Relaxed structures from a DFT study of these cases:
- the reaction [C5H5N]* + MoO2Cl2 → [C5H5N]·MoO2Cl2 at a full inhibitor layer of pyridine (bound by pyridine → pyridine*; 0.9 per nm²) on amorphous Al2O3 with 7.2 OH per nm²
- the reaction O-H* + MoO2Cl2 → O-MoO2Cl* + HCl at a full inhibitor layer of pyridine (bound by pyridine → pyridine*; 0.9 per nm²) on amorphous Al2O3 with 7.2 OH per nm²
- MoO2Cl2 adsorbed on a full inhibitor layer of pyridine (bound by pyridine → pyridine*; 0.9 per nm²) on amorphous Al2O3 with 7.2 OH per nm²

They can include metastable forms and reference structures, such as a clean host or a free molecule. Learned potentials proposed many of the starting structures, and made any amorphous part.

A slab (Al36C5Cl2H19MoNO63), relaxed in r2SCAN+rVV10 with the first 52 atoms held:
127
Lattice="10.3634 0 0 -0.0736 10.699 0 0 0 27.5" pbc="T T F"
H 0.559 4.656 6
H 9.607 0.713 6.199
H 5.632 10.403 6.731
O 0.467 5.129 6.829
O 9.748 10.666 6.761
H 9.216 6.821 7.071
O 5.081 10.394 7.52
H 5.85 3.325 7.611
H 1.074 0.032 7.696
O 8.667 6.339 7.703
O 9.895 2.857 7.856
O 7.309 9.059 7.923
O 7.394 1.112 8.008
O 5.21 2.731 8.013
O 2.407 3.369 8.13
Al 9.449 4.684 8.081
Al 1.776 5.05 8.104
O 2.843 6.349 8.106
Al 8.641 10.293 8.097
O 1.708 0.529 8.281
Al 1.059 2.227 8.485
Al 5.694 1.061 8.626
O 7.882 4.029 8.639
O 9.609 8.793 8.656
Al 8.473 2.212 8.85
Al 5.698 9.097 8.78
Al 8.071 7.672 8.858
O 3.776 9.044 9.201
Al 3.864 3.176 9.336
O 0.419 4.942 9.326
O 9.387 0.712 9.424
Al 3.141 7.388 9.432
O 4.031 1.361 9.509
O 6.329 7.542 9.528
Al 2.936 10.63 9.5
O 5.972 10.427 9.972
Al 6.879 4.149 10.114
O 0.801 2.328 10.245
O 5.134 4.168 10.174
Al 10.305 8.272 10.16
O 1.593 7.613 10.329
O 9.011 7.104 10.36
O 7.605 2.534 10.503
O 2.728 4.054 10.619
Al 0.226 0.58 10.739
O 4.096 6.629 10.674
Al 0.954 4.024 10.781
O 1.936 10.629 10.955
O 7.274 5.504 11.122
Al 5.875 6.843 11.183
O 9.971 9.604 11.252
Al 4.009 4.947 11.604
Al 5.918 10.127 11.643
Al 8.883 5.952 11.713
O 10.031 4.553 11.942
Al 8.071 1.808 12.085
Al 1.99 7.26 12.082
O 9.787 1.307 12.24
O 6.384 8.441 12.182
O 4.409 10.522 12.491
O 6.922 0.565 12.568
O 2.466 5.635 12.568
O 5.233 5.967 12.611
O 0.267 7.434 12.667
Al 2.569 10.383 12.674
O 4.526 3.556 12.754
Al 10.095 9.138 12.899
O 2.767 8.513 13.052
O 7.727 3.102 13.244
O 2.328 1.439 13.254
O 8.59 5.964 13.526
O 0.918 10.197 13.527
Al 6.041 3.341 13.736
Al 0.482 1.175 13.768
Al 3.498 2.585 13.822
Al 9.558 4.394 13.793
Al 7.061 8.465 13.857
Al 5.312 0.214 14.045
O 8.805 8.67 13.974
O 0.195 2.917 14.323
Al 2.242 5.332 14.312
Al 5.132 6.115 14.312
Al 9.952 7.02 14.435
O 5.104 1.91 14.482
O 0.518 5.478 14.524
H 1.12 3.266 14.641
O 2.582 3.702 14.797
O 6.459 7.151 14.833
O 6.578 9.956 14.77
O 9.39 0.868 14.914
O 6.029 4.683 14.878
O 3.488 6.53 14.869
Al 2.858 8.314 14.921
O 3.829 10.015 14.895
O 1.005 8.015 15.161
O 8.62 4.174 15.437
Al 7.557 5.665 15.416
Al 8.019 10.601 15.597
Al 9.067 2.488 15.666
O 1.506 1.065 15.877
O 8.926 6.819 15.949
H 3.8 10.165 15.856
H 0.872 8.271 16.082
O 7.56 1.547 16.296
H 6.645 1.828 16.387
H 8.689 7.676 16.357
O 3.067 8.549 16.684
O 8.429 9.441 16.827
O 10.173 2.577 17.12
H 3.029 7.767 17.235
H 6.546 7.791 17.235
N 6.708 5.73 17.276
Mo 1.706 1.703 17.451
H 6.754 3.682 17.467
Cl 4.007 1.435 17.638
H 10.143 3.436 17.56
H 8.992 9.71 17.556
C 6.269 6.896 17.777
C 6.379 4.595 17.91
O 1.151 0.55 18.531
Cl 1.967 3.84 18.454
C 5.475 6.959 18.91
C 5.594 4.575 19.046
H 5.126 7.922 19.257
H 5.335 3.63 19.503
C 5.123 5.78 19.551
H 4.481 5.795 20.423

A slab (Al36C5Cl2H19MoNO63), relaxed in r2SCAN+rVV10 with the first 52 atoms held:
127
Lattice="10.3634 0 0 -0.0736 10.699 0 0 0 27.5" pbc="T T F"
H 0.559 4.656 6
H 9.607 0.713 6.199
H 5.632 10.403 6.731
O 0.467 5.129 6.829
O 9.748 10.666 6.761
H 9.216 6.821 7.071
O 5.081 10.394 7.52
H 5.85 3.325 7.611
H 1.074 0.032 7.696
O 8.667 6.339 7.703
O 9.895 2.857 7.856
O 7.309 9.059 7.923
O 7.394 1.112 8.008
O 5.21 2.731 8.013
O 2.407 3.369 8.13
Al 9.449 4.684 8.081
Al 1.776 5.05 8.104
O 2.843 6.349 8.106
Al 8.641 10.293 8.097
O 1.708 0.529 8.281
Al 1.059 2.227 8.485
Al 5.694 1.061 8.626
O 7.882 4.029 8.639
O 9.609 8.793 8.656
Al 8.473 2.212 8.85
Al 5.698 9.097 8.78
Al 8.071 7.672 8.858
O 3.776 9.044 9.201
Al 3.864 3.176 9.336
O 0.419 4.942 9.326
O 9.387 0.712 9.424
Al 3.141 7.388 9.432
O 4.031 1.361 9.509
O 6.329 7.542 9.528
Al 2.936 10.63 9.5
O 5.972 10.427 9.972
Al 6.879 4.149 10.114
O 0.801 2.328 10.245
O 5.134 4.168 10.174
Al 10.305 8.272 10.16
O 1.593 7.613 10.329
O 9.011 7.104 10.36
O 7.605 2.534 10.503
O 2.728 4.054 10.619
Al 0.226 0.58 10.739
O 4.096 6.629 10.674
Al 0.954 4.024 10.781
O 1.936 10.629 10.955
O 7.274 5.504 11.122
Al 5.875 6.843 11.183
O 9.971 9.604 11.252
Al 4.009 4.947 11.604
Al 5.916 10.119 11.644
Al 8.881 5.953 11.711
O 10.033 4.553 11.939
Al 8.053 1.81 12.084
Al 1.993 7.257 12.083
O 9.772 1.308 12.23
O 6.384 8.438 12.2
O 4.408 10.52 12.494
O 6.916 0.559 12.569
O 2.473 5.634 12.578
O 5.238 5.971 12.611
O 0.27 7.431 12.661
Al 2.571 10.383 12.676
O 4.515 3.57 12.768
Al 10.098 9.134 12.899
O 2.765 8.513 13.055
O 7.706 3.104 13.233
O 2.32 1.441 13.261
O 8.593 5.964 13.52
O 0.916 10.203 13.527
Al 0.467 1.181 13.733
Al 3.497 2.581 13.827
Al 6.033 3.341 13.752
Al 9.57 4.395 13.783
Al 7.066 8.466 13.884
Al 5.333 0.217 14.044
O 8.812 8.665 13.975
O 0.214 2.916 14.3
Al 2.25 5.332 14.325
Al 5.14 6.129 14.308
Al 9.956 7.019 14.429
O 5.099 1.908 14.468
O 0.525 5.479 14.52
H 1.138 3.262 14.619
O 2.586 3.696 14.823
O 6.605 9.973 14.781
O 9.428 0.874 14.932
O 6.024 4.691 14.893
O 3.497 6.53 14.88
O 6.464 7.147 14.867
Al 2.859 8.317 14.926
O 3.853 10.008 14.897
O 1.006 8.015 15.155
O 8.645 4.168 15.404
Al 7.563 5.644 15.413
Al 8.048 10.607 15.62
Al 9.113 2.495 15.684
O 8.929 6.816 15.939
H 3.823 10.133 15.862
O 1.646 1.127 16.04
H 0.861 8.301 16.065
O 7.64 1.553 16.342
H 8.669 7.675 16.336
H 6.794 1.862 16.677
O 3.048 8.566 16.686
O 8.48 9.422 16.814
H 4.973 5.264 16.997
O 10.241 2.703 17.104
H 3.07 7.798 17.255
Mo 1.866 2.085 17.435
N 6.991 5.498 17.381
H 10.161 3.597 17.463
Cl 4.181 2.112 17.565
H 8.971 9.694 17.59
C 5.722 5.324 17.776
H 8.96 5.691 17.947
Cl 1.889 4.402 18.123
C 7.955 5.53 18.318
O 1.507 1.111 18.746
C 5.368 5.193 19.109
H 4.327 5.043 19.363
C 7.683 5.388 19.666
C 6.364 5.223 20.071
H 8.496 5.413 20.378
H 6.12 5.112 21.121

A slab (Al36C5Cl2H19MoNO63), relaxed in r2SCAN+rVV10 with the first 52 atoms held:
127
Lattice="10.3634 0 0 -0.0736 10.699 0 0 0 27.5" pbc="T T F"
H 0.559 4.656 6
H 9.607 0.713 6.199
H 5.632 10.403 6.731
O 0.467 5.129 6.829
O 9.748 10.666 6.761
H 9.216 6.821 7.071
O 5.081 10.394 7.52
H 5.85 3.325 7.611
H 1.074 0.032 7.696
O 8.667 6.339 7.703
O 9.895 2.857 7.856
O 7.309 9.059 7.923
O 7.394 1.112 8.008
O 5.21 2.731 8.013
O 2.407 3.369 8.13
Al 9.449 4.684 8.081
Al 1.776 5.05 8.104
O 2.843 6.349 8.106
Al 8.641 10.293 8.097
O 1.708 0.529 8.281
Al 1.059 2.227 8.485
Al 5.694 1.061 8.626
O 7.882 4.029 8.639
O 9.609 8.793 8.656
Al 8.473 2.212 8.85
Al 5.698 9.097 8.78
Al 8.071 7.672 8.858
O 3.776 9.044 9.201
Al 3.864 3.176 9.336
O 0.419 4.942 9.326
O 9.387 0.712 9.424
Al 3.141 7.388 9.432
O 4.031 1.361 9.509
O 6.329 7.542 9.528
Al 2.936 10.63 9.5
O 5.972 10.427 9.972
Al 6.879 4.149 10.114
O 0.801 2.328 10.245
O 5.134 4.168 10.174
Al 10.305 8.272 10.16
O 1.593 7.613 10.329
O 9.011 7.104 10.36
O 7.605 2.534 10.503
O 2.728 4.054 10.619
Al 0.226 0.58 10.739
O 4.096 6.629 10.674
Al 0.954 4.024 10.781
O 1.936 10.629 10.955
O 7.274 5.504 11.122
Al 5.875 6.843 11.183
O 9.971 9.604 11.252
Al 4.009 4.947 11.604
Al 5.915 10.117 11.643
Al 8.881 5.953 11.711
O 10.034 4.554 11.939
Al 8.053 1.809 12.085
Al 1.994 7.257 12.083
O 9.772 1.307 12.233
O 6.384 8.438 12.201
O 4.408 10.523 12.493
O 6.915 0.557 12.57
O 2.474 5.634 12.579
O 5.238 5.971 12.611
O 0.271 7.431 12.659
Al 2.573 10.383 12.676
O 4.515 3.57 12.767
Al 10.101 9.133 12.898
O 2.766 8.513 13.053
O 7.701 3.101 13.232
O 2.321 1.442 13.259
O 8.594 5.964 13.519
O 0.917 10.202 13.527
Al 0.47 1.18 13.736
Al 3.498 2.58 13.826
Al 6.031 3.342 13.753
Al 9.577 4.4 13.784
Al 7.068 8.468 13.885
Al 5.338 0.218 14.043
O 8.815 8.662 13.972
O 0.215 2.918 14.299
Al 2.252 5.335 14.326
Al 5.141 6.132 14.309
Al 9.954 7.023 14.427
O 5.099 1.908 14.468
O 0.527 5.482 14.522
H 1.14 3.263 14.616
O 2.588 3.697 14.822
O 6.609 9.974 14.785
O 9.429 0.876 14.935
O 6.022 4.694 14.894
O 3.499 6.535 14.881
O 6.465 7.149 14.867
Al 2.858 8.319 14.924
O 3.862 10.001 14.897
O 1.004 8.017 15.149
O 8.645 4.171 15.401
Al 7.563 5.646 15.413
Al 8.048 10.611 15.626
Al 9.113 2.499 15.682
O 8.928 6.819 15.937
H 3.836 10.117 15.863
O 1.637 1.14 16.026
H 0.864 8.307 16.059
O 7.642 1.558 16.344
H 8.668 7.68 16.334
H 6.796 1.866 16.681
O 3.026 8.583 16.684
O 8.482 9.423 16.818
H 4.991 5.208 17.015
O 10.241 2.719 17.1
H 3.036 7.824 17.267
Mo 1.863 2.093 17.423
H 10.166 3.62 17.443
N 7.008 5.479 17.383
Cl 4.176 2.087 17.564
H 9.01 9.685 17.573
C 5.748 5.261 17.787
H 8.976 5.707 17.934
Cl 1.914 4.416 18.096
C 7.98 5.512 18.312
O 1.496 1.124 18.735
C 5.414 5.078 19.119
H 4.38 4.894 19.379
C 7.728 5.322 19.657
C 6.42 5.106 20.071
H 8.549 5.349 20.362
H 6.191 4.955 21.119

A slab (Al36C5H19NO61), relaxed in r2SCAN+rVV10 with the first 52 atoms held:
122
Lattice="10.3634 0 0 -0.0736 10.699 0 0 0 30" pbc="T T F"
H 0.559 4.656 6
H 9.607 0.713 6.199
H 5.632 10.403 6.731
O 0.467 5.129 6.829
O 9.748 10.666 6.761
H 9.216 6.821 7.071
O 5.081 10.394 7.52
H 5.85 3.325 7.611
H 1.074 0.032 7.696
O 8.667 6.339 7.703
O 9.895 2.857 7.856
O 7.309 9.059 7.923
O 7.394 1.112 8.008
O 5.21 2.731 8.013
O 2.407 3.369 8.13
Al 9.449 4.684 8.081
Al 1.776 5.05 8.104
O 2.843 6.349 8.106
Al 8.641 10.293 8.097
O 1.708 0.529 8.281
Al 1.059 2.227 8.485
Al 5.694 1.061 8.626
O 7.882 4.029 8.639
O 9.609 8.793 8.656
Al 8.473 2.212 8.85
Al 5.698 9.097 8.78
Al 8.071 7.672 8.858
O 3.776 9.044 9.201
Al 3.864 3.176 9.336
O 0.419 4.942 9.326
O 9.387 0.712 9.424
Al 3.141 7.388 9.432
O 4.031 1.361 9.509
O 6.329 7.542 9.528
Al 2.936 10.63 9.5
O 5.972 10.427 9.972
Al 6.879 4.149 10.114
O 0.801 2.328 10.245
O 5.134 4.168 10.174
Al 10.305 8.272 10.16
O 1.593 7.613 10.329
O 9.011 7.104 10.36
O 7.605 2.534 10.503
O 2.728 4.054 10.619
Al 0.226 0.58 10.739
O 4.096 6.629 10.674
Al 0.954 4.024 10.781
O 1.936 10.629 10.955
O 7.274 5.504 11.122
Al 5.875 6.843 11.183
O 9.971 9.604 11.252
Al 4.009 4.947 11.604
Al 5.898 10.121 11.643
Al 8.885 5.941 11.72
O 10.042 4.542 11.951
Al 8.031 1.821 12.085
Al 1.994 7.265 12.079
O 9.753 1.323 12.217
O 6.376 8.446 12.201
O 4.395 10.535 12.5
O 6.887 0.571 12.577
O 2.476 5.644 12.562
O 5.237 5.967 12.611
O 0.272 7.426 12.655
Al 2.559 10.392 12.685
O 4.526 3.554 12.758
Al 10.1 9.125 12.898
O 2.752 8.528 13.056
O 7.687 3.126 13.202
O 2.316 1.428 13.334
O 8.601 5.948 13.532
O 0.893 10.221 13.526
Al 0.414 1.202 13.712
Al 3.507 2.589 13.835
Al 6.038 3.346 13.761
Al 9.584 4.369 13.817
Al 7.069 8.472 13.884
Al 5.358 0.233 14.034
O 8.816 8.65 13.968
Al 2.258 5.34 14.301
Al 5.146 6.12 14.311
O 0.262 2.913 14.363
Al 9.957 7.014 14.429
O 5.097 1.912 14.505
O 0.54 5.488 14.522
H 1.205 3.261 14.651
O 2.614 3.724 14.799
O 6.621 9.98 14.781
O 9.447 0.888 14.949
O 6.025 4.692 14.902
O 3.498 6.544 14.863
O 6.468 7.149 14.856
Al 2.868 8.315 14.923
O 3.891 9.983 14.91
O 1.007 8.035 15.152
O 8.641 4.141 15.401
Al 7.588 5.637 15.399
Al 8.058 10.632 15.627
Al 9.187 2.501 15.843
O 8.952 6.805 15.941
H 3.894 10.088 15.875
H 0.775 8.446 15.992
O 7.629 1.546 16.35
H 8.691 7.65 16.361
H 6.78 1.873 16.646
O 3.097 8.547 16.69
O 8.492 9.43 16.811
H 5.46 7.029 17.033
O 10.067 2.523 17.334
N 6.963 5.637 17.343
H 2.798 7.833 17.254
H 0.528 3.007 17.374
H 8.918 9.735 17.614
C 5.945 6.4 17.771
H 8.456 4.296 17.851
C 7.62 4.874 18.231
C 5.539 6.414 19.094
H 4.718 7.054 19.388
C 7.263 4.83 19.568
C 6.203 5.61 20.009
H 7.82 4.193 20.242
H 5.905 5.597 21.05

A slab (Al36C5Cl2H19MoNO63), relaxed in r2SCAN+rVV10 with the first 52 atoms held:
127
Lattice="10.3634 0 0 -0.0736 10.699 0 0 0 27.5" pbc="T T F"
H 0.559 4.656 6
H 9.607 0.713 6.199
H 5.632 10.403 6.731
O 0.467 5.129 6.829
O 9.748 10.666 6.761
H 9.216 6.821 7.071
O 5.081 10.394 7.52
H 5.85 3.325 7.611
H 1.074 0.032 7.696
O 8.667 6.339 7.703
O 9.895 2.857 7.856
O 7.309 9.059 7.923
O 7.394 1.112 8.008
O 5.21 2.731 8.013
O 2.407 3.369 8.13
Al 9.449 4.684 8.081
Al 1.776 5.05 8.104
O 2.843 6.349 8.106
Al 8.641 10.293 8.097
O 1.708 0.529 8.281
Al 1.059 2.227 8.485
Al 5.694 1.061 8.626
O 7.882 4.029 8.639
O 9.609 8.793 8.656
Al 8.473 2.212 8.85
Al 5.698 9.097 8.78
Al 8.071 7.672 8.858
O 3.776 9.044 9.201
Al 3.864 3.176 9.336
O 0.419 4.942 9.326
O 9.387 0.712 9.424
Al 3.141 7.388 9.432
O 4.031 1.361 9.509
O 6.329 7.542 9.528
Al 2.936 10.63 9.5
O 5.972 10.427 9.972
Al 6.879 4.149 10.114
O 0.801 2.328 10.245
O 5.134 4.168 10.174
Al 10.305 8.272 10.16
O 1.593 7.613 10.329
O 9.011 7.104 10.36
O 7.605 2.534 10.503
O 2.728 4.054 10.619
Al 0.226 0.58 10.739
O 4.096 6.629 10.674
Al 0.954 4.024 10.781
O 1.936 10.629 10.955
O 7.274 5.504 11.122
Al 5.875 6.843 11.183
O 9.971 9.604 11.252
Al 4.009 4.947 11.604
Al 5.923 10.129 11.65
Al 8.884 5.935 11.721
O 10.061 4.561 11.961
Al 8.048 1.82 12.081
Al 1.989 7.288 12.083
O 9.765 1.322 12.203
O 6.386 8.43 12.17
O 4.406 10.531 12.505
O 6.962 0.533 12.566
O 2.464 5.654 12.556
O 5.233 5.975 12.613
O 0.28 7.474 12.698
Al 2.561 10.392 12.675
O 4.508 3.592 12.802
Al 10.097 9.174 12.914
O 2.771 8.524 13.068
O 2.302 1.476 13.228
O 7.671 3.084 13.239
O 8.634 5.979 13.533
O 0.924 10.248 13.513
Al 0.448 1.249 13.692
Al 3.512 2.547 13.793
Al 6.034 3.31 13.806
Al 7.063 8.433 13.838
Al 9.642 4.396 13.851
O 8.801 8.731 14.014
Al 5.269 0.184 14.089
Al 2.254 5.4 14.284
Al 5.154 6.107 14.315
O 0.142 2.896 14.372
O 5.051 1.884 14.479
Al 9.967 7.045 14.451
O 0.56 5.52 14.564
O 6.543 9.907 14.733
O 2.584 3.721 14.793
O 6.486 7.129 14.837
O 9.494 0.779 14.914
H 1.65 3.349 14.879
O 6.014 4.676 14.914
O 3.508 6.53 14.871
Al 2.862 8.327 14.947
O 3.807 10.005 14.925
O 1.003 8.065 15.185
O 8.642 4.186 15.444
Al 7.566 5.633 15.443
Al 8.004 10.628 15.423
Al 9.132 2.484 15.624
H 3.769 10.179 15.883
O 8.939 6.821 15.956
O 7.548 1.567 16.055
H 0.885 8.338 16.106
O 2.045 1.124 16.188
H 8.642 7.625 16.401
O 3.085 8.53 16.701
H 6.944 1.555 16.818
O 8.277 9.594 16.904
H 6.155 7.671 17.125
O 10.059 2.298 17.192
N 6.809 5.714 17.322
H 2.994 7.784 17.292
H 9.143 9.789 17.356
Mo 1.015 1.145 17.54
H 7.461 9.903 17.567
H 7.369 3.766 17.688
C 6.199 6.816 17.79
O 0.283 10.267 17.758
C 6.862 4.626 18.105
Cl 6.088 10.664 18.277
C 5.629 6.868 19.05
Cl 2.17 1.781 19.371
C 6.304 4.594 19.369
H 5.165 7.792 19.371
C 5.677 5.736 19.851
H 6.362 3.685 19.952
H 5.234 5.743 20.84

A slab (Al36C5Cl2H19MoNO63), relaxed in r2SCAN+rVV10 with the first 52 atoms held:
127
Lattice="10.3634 0 0 -0.0736 10.699 0 0 0 27.5" pbc="T T F"
H 0.559 4.656 6
H 9.607 0.713 6.199
H 5.632 10.403 6.731
O 0.467 5.129 6.829
O 9.748 10.666 6.761
H 9.216 6.821 7.071
O 5.081 10.394 7.52
H 5.85 3.325 7.611
H 1.074 0.032 7.696
O 8.667 6.339 7.703
O 9.895 2.857 7.856
O 7.309 9.059 7.923
O 7.394 1.112 8.008
O 5.21 2.731 8.013
O 2.407 3.369 8.13
Al 9.449 4.684 8.081
Al 1.776 5.05 8.104
O 2.843 6.349 8.106
Al 8.641 10.293 8.097
O 1.708 0.529 8.281
Al 1.059 2.227 8.485
Al 5.694 1.061 8.626
O 7.882 4.029 8.639
O 9.609 8.793 8.656
Al 8.473 2.212 8.85
Al 5.698 9.097 8.78
Al 8.071 7.672 8.858
O 3.776 9.044 9.201
Al 3.864 3.176 9.336
O 0.419 4.942 9.326
O 9.387 0.712 9.424
Al 3.141 7.388 9.432
O 4.031 1.361 9.509
O 6.329 7.542 9.528
Al 2.936 10.63 9.5
O 5.972 10.427 9.972
Al 6.879 4.149 10.114
O 0.801 2.328 10.245
O 5.134 4.168 10.174
Al 10.305 8.272 10.16
O 1.593 7.613 10.329
O 9.011 7.104 10.36
O 7.605 2.534 10.503
O 2.728 4.054 10.619
Al 0.226 0.58 10.739
O 4.096 6.629 10.674
Al 0.954 4.024 10.781
O 1.936 10.629 10.955
O 7.274 5.504 11.122
Al 5.875 6.843 11.183
O 9.971 9.604 11.252
Al 4.009 4.947 11.604
Al 5.888 10.127 11.645
Al 8.89 5.931 11.7
O 10.052 4.542 11.952
Al 8.023 1.814 12.086
Al 1.991 7.266 12.082
O 9.751 1.326 12.213
O 6.37 8.453 12.193
O 4.387 10.537 12.507
O 6.9 0.551 12.574
O 2.464 5.64 12.556
O 5.232 5.973 12.622
O 0.275 7.428 12.671
Al 2.547 10.394 12.687
O 4.517 3.561 12.763
Al 10.087 9.126 12.896
O 2.736 8.536 13.056
O 7.653 3.121 13.182
O 2.306 1.422 13.331
O 8.614 5.927 13.509
O 0.877 10.217 13.537
Al 0.394 1.195 13.721
Al 3.497 2.585 13.829
Al 6.023 3.328 13.768
Al 9.663 4.356 13.808
Al 7.063 8.512 13.873
O 8.813 8.61 13.956
Al 5.321 0.226 14.058
Al 2.26 5.35 14.303
Al 5.133 6.137 14.334
O 0.294 2.906 14.362
O 5.075 1.911 14.498
O 0.542 5.502 14.532
Al 9.965 7.039 14.455
H 1.248 3.249 14.658
O 2.615 3.73 14.79
O 3.485 6.561 14.836
O 6.495 7.149 14.803
O 6.601 9.994 14.795
O 9.395 0.907 14.929
O 6.063 4.71 14.888
Al 2.848 8.319 14.921
O 3.862 9.987 14.921
Al 7.642 5.633 15.094
O 0.997 8.03 15.194
O 8.657 4.147 15.352
Al 8.001 10.698 15.667
Al 9.174 2.515 15.851
O 8.86 6.749 15.943
H 3.87 10.025 15.895
H 0.967 8.104 16.158
H 8.562 7.598 16.327
O 7.598 1.617 16.35
O 3.017 8.5 16.701
H 6.808 1.993 16.757
O 8.437 9.475 16.826
H 3.484 7.786 17.14
O 10.112 2.454 17.298
H 0.625 2.84 17.319
O 4.878 6.005 17.258
H 9.167 9.716 17.402
O 5.58 3.302 17.586
Cl 2.629 4.153 18.292
Mo 4.872 4.668 18.298
H 7.78 3.423 18.628
N 7.013 5.343 18.684
H 6.422 7.324 18.736
C 8.014 4.463 18.815
C 7.256 6.648 18.88
H 10.061 4.099 19.238
C 9.293 4.854 19.167
C 8.507 7.109 19.237
C 9.545 6.198 19.39
H 8.651 8.172 19.378
H 0.174 6.531 19.664
Cl 4.867 4.92 20.597

A slab (Al36H14O61), relaxed in r2SCAN+rVV10 with the first 52 atoms held:
111
Lattice="10.3634 0 0 -0.0736 10.699 0 0 0 27.5" pbc="T T F"
H 0.559 4.656 6
H 9.607 0.713 6.199
H 5.632 10.403 6.731
O 0.467 5.129 6.829
O 9.748 10.666 6.761
H 9.216 6.821 7.071
O 5.081 10.394 7.52
H 5.85 3.325 7.611
H 1.074 0.032 7.696
O 8.667 6.339 7.703
O 9.895 2.857 7.856
O 7.309 9.059 7.923
O 7.394 1.112 8.008
O 5.21 2.731 8.013
O 2.407 3.369 8.13
Al 9.449 4.684 8.081
Al 1.776 5.05 8.104
O 2.843 6.349 8.106
Al 8.641 10.293 8.097
O 1.708 0.529 8.281
Al 1.059 2.227 8.485
Al 5.694 1.061 8.626
O 7.882 4.029 8.639
O 9.609 8.793 8.656
Al 8.473 2.212 8.85
Al 5.698 9.097 8.78
Al 8.071 7.672 8.858
O 3.776 9.044 9.201
Al 3.864 3.176 9.336
O 0.419 4.942 9.326
O 9.387 0.712 9.424
Al 3.141 7.388 9.432
O 4.031 1.361 9.509
O 6.329 7.542 9.528
Al 2.936 10.63 9.5
O 5.972 10.427 9.972
Al 6.879 4.149 10.114
O 0.801 2.328 10.245
O 5.134 4.168 10.174
Al 10.305 8.272 10.16
O 1.593 7.613 10.329
O 9.011 7.104 10.36
O 7.605 2.534 10.503
O 2.728 4.054 10.619
Al 0.226 0.58 10.739
O 4.096 6.629 10.674
Al 0.954 4.024 10.781
O 1.936 10.629 10.955
O 7.274 5.504 11.122
Al 5.875 6.843 11.183
O 9.971 9.604 11.252
Al 4.009 4.947 11.604
Al 5.887 10.123 11.642
Al 8.892 5.934 11.701
O 10.055 4.546 11.953
Al 8.015 1.818 12.089
Al 1.986 7.266 12.083
O 9.744 1.33 12.21
O 6.371 8.449 12.191
O 4.387 10.533 12.502
O 6.889 0.554 12.576
O 2.475 5.649 12.568
O 5.234 5.971 12.622
O 0.263 7.419 12.66
Al 2.551 10.395 12.689
O 4.512 3.568 12.77
Al 10.093 9.121 12.897
O 2.731 8.532 13.065
O 7.631 3.124 13.18
O 2.306 1.426 13.323
O 8.611 5.926 13.511
O 0.876 10.225 13.533
Al 0.397 1.205 13.71
Al 3.491 2.587 13.831
Al 6.01 3.332 13.782
Al 9.671 4.359 13.808
Al 7.061 8.504 13.871
Al 5.341 0.231 14.047
O 8.812 8.617 13.962
O 0.301 2.914 14.343
Al 2.266 5.352 14.31
Al 5.126 6.141 14.326
O 5.069 1.91 14.498
O 0.546 5.511 14.533
Al 9.954 7.035 14.46
H 1.247 3.25 14.658
O 2.619 3.735 14.798
O 6.488 7.144 14.806
O 6.619 9.99 14.785
O 9.397 0.92 14.92
O 6.043 4.714 14.918
O 3.488 6.567 14.879
Al 2.843 8.333 14.936
O 3.881 9.988 14.909
Al 7.639 5.625 15.093
O 0.974 8.044 15.171
O 8.653 4.134 15.342
Al 8.044 10.651 15.65
Al 9.17 2.51 15.86
O 8.851 6.736 15.943
H 3.877 10.069 15.88
H 0.809 8.412 16.048
O 7.609 1.558 16.359
H 8.569 7.58 16.351
O 2.997 8.62 16.69
O 8.494 9.419 16.788
H 6.993 1.772 17.059
O 10.121 2.465 17.287
H 2.93 7.89 17.303
H 0.314 3.201 17.533
H 8.963 9.68 17.582

A molecule (C5Cl2H5MoNO2), relaxed in r2SCAN+rVV10:
16
C5Cl2H5MoNO2
C 2.239 1.046 -0.244
C 2.117 -0.331 -0.118
C 0.857 -0.877 0.058
N -0.242 -0.119 0.106
C -0.13 1.209 -0.008
C 1.094 1.828 -0.185
H 3.211 1.502 -0.383
H 2.981 -0.98 -0.15
H 0.703 -1.942 0.174
H -1.053 1.771 0.053
H 1.141 2.905 -0.271
Mo -2.328 -1.09 0.327
O -1.457 -2.244 1.199
O -2.627 0.274 1.275
Cl -4.397 -2.05 0.15
Cl -2.109 -0.903 -1.982
